Relaxed crystal structures

Sb2TeBr (R-3m), relaxed in r2SCAN+rVV10:
{"group": "R-3m", "cell": {"a": 4.182, "c": 53.519}, "sites": [["Sb", "6c", 0, 0, 0.0621], ["Sb", "6c", 0, 0, 0.1814], ["Te", "6c", 0, 0, 0.3033], ["Br", "6c", 0, 0, 0.4294]]}

Sb2TeBr (R-3m), relaxed in r2SCAN+rVV10:
{"group": "R-3m", "cell": {"a": 4.207, "c": 52.029}, "sites": [["Sb", "6c", 0, 0, 0.0624], ["Sb", "6c", 0, 0, 0.1817], ["Br", "6c", 0, 0, 0.305], ["Te", "6c", 0, 0, 0.4287]]}

LiMgSbO4 (Imma), relaxed in r2SCAN+rVV10:
{"group": "Imma", "cell": {"a": 5.986, "b": 6.124, "c": 8.56}, "sites": [["Li", "4e", 0, 0.25, 0.6468], ["Mg", "4c", 0.25, 0.25, 0.25], ["Sb", "4a", 0, 0, 0], ["O", "8h", 0, 0.0196, 0.2256], ["O", "8i", 0.226, 0.25, 0.0021]]}

LiMgSbO4 (P4122), relaxed in r2SCAN+rVV10:
{"group": "P4_122", "cell": {"a": 6.063, "c": 8.501}, "sites": [["Mg", "4a", 0, 0.2338, 0], ["Sb", "4b", 0.5, 0.2358, 0], ["Li", "4c", 0.2477, 0.2477, 0.375], ["O", "8d", 0.9755, 0.7393, 0.2558], ["O", "8d", 0.5228, 0.2629, 0.2359]]}

Sb2TeI (R-3m), relaxed in r2SCAN+rVV10:
{"group": "R-3m", "cell": {"a": 4.233, "c": 55.56}, "sites": [["Sb", "6c", 0, 0, 0.0588], ["Sb", "6c", 0, 0, 0.1807], ["Te", "6c", 0, 0, 0.305], ["I", "6c", 0, 0, 0.4293]]}

Sb2TeI (R-3m), relaxed in r2SCAN+rVV10:
{"group": "R-3m", "cell": {"a": 4.273, "c": 53.401}, "sites": [["Sb", "6c", 0, 0, 0.0689], ["Sb", "6c", 0, 0, 0.1811], ["I", "6c", 0, 0, 0.3024], ["Te", "6c", 0, 0, 0.4337]]}
